Relaxed surfaces of Cu2HgSiSeS3 (Pmn21)

Miller indices refer to the conventional cell with roughly a = 7.7 Å, b = 6.5 Å, c = 6.3 Å. A slab's termination, or an adsorbate's site, needn't be the most stable one. Unless it was free, the lattice is the bulk crystal's, which may come from another functional.

A (010) slab (8 Cu, 4 Hg, 12 S, 4 Se and 4 Si atoms), relaxed in r2SCAN+rVV10:
32
Lattice="6.3635 0 0 0 7.6748 0 0 0 24.9978" pbc="T T F"
S 4.073 1.706 7.03
S 4.073 5.969 7.03
Se 1.079 0 7.586
Cu 6.13 1.919 7.79
Cu 6.13 5.756 7.79
Si 3.337 0 8.074
Hg 3.269 3.837 8.198
S 0.676 3.837 8.41
Hg 6.339 0 10.092
S 3.757 0 10.194
Si 0.105 3.837 10.479
Se 4.194 3.837 10.679
Cu 3.114 1.805 11.418
Cu 3.114 5.87 11.418
S 0.853 2.088 11.468
S 0.853 5.586 11.468
S 4.035 1.749 13.53
S 4.035 5.926 13.53
Cu 6.296 2.033 13.58
Cu 6.296 5.642 13.58
Se 1.012 0 14.319
Si 3.287 0 14.519
S 0.575 3.837 14.804
Hg 3.157 3.837 14.906
S 3.858 0 16.588
Hg 0.087 0 16.8
Si 0.156 3.837 16.923
Cu 2.948 1.919 17.208
Cu 2.948 5.756 17.208
Se 4.261 3.837 17.412
S 0.892 2.131 17.967
S 0.892 5.543 17.967

A (120) slab (16 Cu, 8 Hg, 24 S, 8 Se and 8 Si atoms), relaxed in r2SCAN+rVV10:
64
Lattice="6.3635 0 0 0 16.6524 0 0 0 27.1244" pbc="T T F"
S 4.163 0.522 7.152
S 0.553 3.208 7.434
Cu 6.215 1.127 7.775
Hg 2.889 2.528 7.841
Se 1.115 15.862 8.249
S 4.121 14.039 8.504
Si 3.371 15.997 8.756
Cu 6.177 14.242 9.29
Si 0.106 3.988 9.384
Se 4.171 4.174 9.439
S 0.785 5.962 9.594
S 4.085 10.212 10.094
Cu 2.856 5.97 10.293
Hg 3.277 12.588 10.449
Hg 6.351 0.256 10.571
S 0.696 12.728 10.647
S 3.754 0.307 10.656
Cu 6.129 10.724 10.747
Cu 3.123 2.52 10.892
S 0.837 2.699 10.96
Se 1.07 8.931 11.477
Cu 0.017 6.737 11.589
S 4.137 7.168 11.607
Si 3.329 9.16 11.783
Si 0.12 13.592 12.528
Cu 3.134 15.826 12.518
Se 4.208 13.672 12.668
S 0.869 15.589 12.677
S 4.045 3.166 12.941
Cu 6.298 3.465 12.922
S 0.617 5.582 13.433
Hg 3.178 5.588 13.481
Hg 6.36 10.031 13.643
S 3.798 10.037 13.691
Cu 3.116 12.153 14.202
S 0.863 12.453 14.184
S 4.051 0.03 14.447
Se 1.026 1.947 14.457
Si 3.302 2.027 14.597
Cu 6.316 16.446 14.606
Si 0.147 6.459 15.342
S 0.955 8.451 15.517
Cu 3.199 8.882 15.536
Se 4.252 6.688 15.648
S 4.019 12.92 16.165
Cu 6.305 13.099 16.232
Cu 2.947 4.895 16.378
S 3.878 2.891 16.477
S 0.572 15.312 16.469
Hg 3.169 15.363 16.554
Hg 0.096 3.031 16.676
Cu 6.038 9.649 16.831
S 0.904 5.407 17.031
S 3.967 9.657 17.53
Se 0.989 11.445 17.685
Si 3.288 11.631 17.74
Cu 2.995 1.377 17.834
Si 0.189 16.274 18.368
S 0.94 1.58 18.62
Se 4.297 16.41 18.875
Hg 6.07 13.091 19.283
Cu 3.033 14.492 19.35
S 3.735 12.411 19.691
S 0.981 15.097 19.972

A (110) slab (12 Cu, 6 Hg, 18 S, 6 Se and 6 Si atoms), relaxed in r2SCAN+rVV10:
48
Lattice="6.3635 0 0 0 10.0297 0 0 0 28.0546" pbc="T T F"
S 0.549 2.433 7.06
Hg 2.873 1.877 7.604
S 4.165 9.804 7.616
Cu 6.209 0.548 7.993
S 0.781 5.697 8.287
Si 0.115 3.754 8.702
Se 4.179 3.885 8.711
Cu 2.852 5.835 8.964
Se 1.093 9.028 9.237
Si 3.359 9.253 9.52
S 4.157 7.316 9.918
Cu 0.047 6.972 10.017
Cu 3.135 2.832 10.628
S 0.864 3.055 10.604
Hg 6.36 0.642 11.026
S 3.797 0.665 11.053
S 0.633 6.461 12.141
Hg 3.166 6.368 12.17
Cu 6.306 4.299 12.296
S 4.069 3.982 12.436
Cu 3.144 0.04 13.128
S 0.886 9.827 13.331
Si 0.124 7.857 13.691
Se 4.219 8.04 13.886
Se 1.038 3.211 14.169
Si 3.306 3.393 14.363
S 4.067 1.423 14.723
Cu 6.326 1.181 14.927
S 0.887 7.268 15.618
Cu 3.125 6.951 15.759
S 3.814 4.789 15.913
Hg 6.348 4.882 15.885
S 0.615 0.555 17.002
Hg 3.178 0.579 17.029
Cu 6.316 8.418 17.426
S 4.046 8.195 17.451
Cu 3.229 4.279 18.037
S 0.975 3.934 18.137
Si 0.177 1.998 18.535
Se 4.275 2.222 18.818
Cu 6.034 5.415 19.091
Se 0.997 7.365 19.343
Si 3.296 7.496 19.352
S 3.962 5.554 19.768
Cu 3.027 0.673 20.061
S 0.983 1.447 20.439
Hg 6.054 9.374 20.451
S 3.731 8.817 20.995

A (230) slab (24 Cu, 12 Hg, 36 S, 12 Se and 12 Si atoms), relaxed in r2SCAN+rVV10 with the first 48 atoms held:
96
Lattice="6.3635 0 0 0 26.3988 0 0 0 27.3913" pbc="T T F"
Cu 3.117 2.632 10.935
Cu 6.299 7.029 10.932
Si 0.101 13.759 10.939
S 4.05 20.116 10.942
Hg 3.142 22.553 10.928
S 0.868 15.764 11.026
S 0.598 22.59 10.995
Se 4.193 13.881 11.156
Se 1.011 19.024 12.481
S 3.779 10.315 12.642
S 4.05 17.141 12.611
Cu 6.299 3.874 12.702
Hg 6.324 10.352 12.709
S 0.868 12.788 12.695
Si 3.283 19.145 12.698
Cu 3.117 25.875 12.705
S 4.05 3.57 12.819
Hg 3.142 6.006 12.805
Cu 3.117 12.484 12.812
Cu 6.299 16.882 12.809
Si 0.101 23.612 12.817
S 0.598 6.044 12.872
S 0.868 25.616 12.903
Se 4.193 23.733 13.033
Se 1.011 2.477 14.358
S 4.05 0.594 14.488
S 3.779 20.167 14.519
Si 3.283 2.599 14.575
Cu 3.117 9.329 14.582
Cu 6.299 13.726 14.579
Hg 6.324 20.204 14.586
S 0.868 22.64 14.572
Cu 6.299 0.336 14.686
Si 0.101 7.065 14.694
S 4.05 13.423 14.696
S 0.598 15.896 14.749
Hg 3.142 15.859 14.683
Cu 3.117 22.337 14.69
S 0.868 9.07 14.78
Se 4.193 7.187 14.91
Se 1.011 12.33 16.236
S 3.779 3.621 16.397
S 0.868 6.094 16.449
S 4.05 10.447 16.365
Hg 6.324 3.658 16.463
Si 3.283 12.451 16.452
Cu 3.117 19.181 16.46
Cu 6.299 23.579 16.456
S 4.135 0.301 7.206
S 0.52 3.021 7.228
Hg 2.84 2.355 7.642
Cu 6.172 0.994 7.758
Se 1.075 25.556 8.456
S 4.041 23.715 8.827
Si 3.338 25.704 8.928
S 0.531 12.856 9.049
Si 0.083 3.959 9.115
S 0.729 5.947 9.078
S 4.085 10.192 9.052
Se 4.144 4.024 9.203
Hg 2.887 12.317 9.521
Cu 6.099 24.014 9.544
Cu 6.135 10.844 9.558
Cu 2.829 5.923 9.651
Se 1.027 9.143 10.56
S 3.751 0.413 10.738
Hg 6.35 0.384 10.703
S 0.826 2.855 10.827
S 4.089 7.306 10.788
Si 3.295 9.29 10.825
Cu 2.946 15.772 11.409
Cu 6.097 20.633 11.433
Cu 2.915 5.578 15.959
Cu 6.128 10.438 15.982
Si 0.114 16.921 16.566
S 0.907 18.905 16.603
S 4.008 23.355 16.564
S 0.569 25.797 16.653
Hg 3.169 25.827 16.688
Se 4.209 17.068 16.832
Cu 6.01 20.288 17.741
Cu 2.917 2.197 17.848
Cu 2.953 15.366 17.833
Hg 6.068 13.894 17.871
Se 0.962 22.186 18.188
S 3.713 13.354 18.343
S 0.903 16.019 18.339
S 3.911 20.263 18.314
Si 3.265 22.251 18.277
Si 0.157 0.507 18.463
S 0.859 2.496 18.564
Se 4.257 0.654 18.935
Cu 2.99 25.216 19.633
Hg 6.022 23.856 19.75
S 3.701 23.19 20.163
S 0.953 25.91 20.185

A (100) slab (8 Cu, 4 Hg, 12 S, 4 Se and 4 Si atoms), relaxed in r2SCAN+rVV10:
32
Lattice="6.3635 0 0 0 6.457 0 0 0 29.2703" pbc="T T F"
S 4.139 4.387 7.005
Cu 3.81 2.437 7.779
Se 0.969 4.791 8.466
Si 3.225 5.109 8.714
S 3.754 0.751 9.057
Hg 6.273 0.419 9.464
S 3.982 4.168 10.537
Cu 6.283 4.309 10.661
Cu 3.041 2.091 10.761
S 0.789 2.178 11.043
Hg 3.087 5.408 12.564
S 0.521 5.479 12.61
Si 0.036 1.124 12.778
Se 4.124 1.365 12.819
Cu 6.248 4.277 14.434
S 0.806 2.164 14.474
Cu 3.066 2.18 14.836
S 3.988 4.293 14.797
Se 0.942 5.092 16.451
Si 3.217 5.333 16.493
S 3.703 0.978 16.661
Hg 6.269 1.049 16.706
S 3.971 4.279 18.228
Cu 6.223 4.366 18.51
Cu 3.101 2.148 18.609
S 0.8 2.289 18.733
Hg 3.091 6.038 19.806
S 0.572 5.706 20.214
Si 0.043 1.348 20.556
Se 4.15 1.666 20.804
Cu 0.628 4.02 21.491
S 0.957 2.07 22.265

A (010) slab (12 Cu, 6 Hg, 18 S, 6 Se and 6 Si atoms), relaxed in r2SCAN+rVV10 with the first 16 atoms held:
48
Lattice="6.3635 0 0 0 7.6748 0 0 0 31.4548" pbc="T T F"
S 4.05 1.706 13.527
S 4.05 5.969 13.527
Cu 6.299 2.028 13.573
Cu 6.299 5.646 13.573
Se 1.011 0 14.335
Si 3.283 0 14.583
Hg 3.142 3.837 14.707
S 0.598 3.837 14.783
S 3.779 0 16.672
Hg 6.324 0 16.748
Si 0.101 3.837 16.872
Se 4.193 3.837 17.12
Cu 3.117 1.809 17.882
S 0.868 2.132 17.928
S 0.868 5.543 17.928
Cu 3.117 5.866 17.882
S 4.079 1.711 7.027
S 4.079 5.964 7.027
Se 1.085 0 7.58
Cu 6.137 1.921 7.788
Cu 6.137 5.754 7.788
Si 3.345 0 8.064
Hg 3.282 3.837 8.212
S 0.684 3.837 8.415
Hg 6.347 0 10.085
S 3.769 0 10.181
Si 0.115 3.837 10.484
Se 4.203 3.837 10.699
Cu 3.119 1.794 11.414
Cu 3.119 5.881 11.414
S 0.863 2.085 11.468
S 0.863 5.59 11.468
S 4.044 1.753 19.986
Cu 6.301 2.043 20.04
Cu 6.301 5.632 20.04
S 4.044 5.922 19.986
Se 1.021 0 20.756
Si 3.296 0 20.97
S 0.587 3.837 21.274
Hg 3.166 3.837 21.369
S 3.866 0 23.04
Hg 0.1 0 23.242
Si 0.163 3.837 23.39
Cu 2.955 1.917 23.667
Cu 2.955 5.758 23.667
Se 4.267 3.837 23.875
S 0.898 2.126 24.428
S 0.898 5.548 24.428
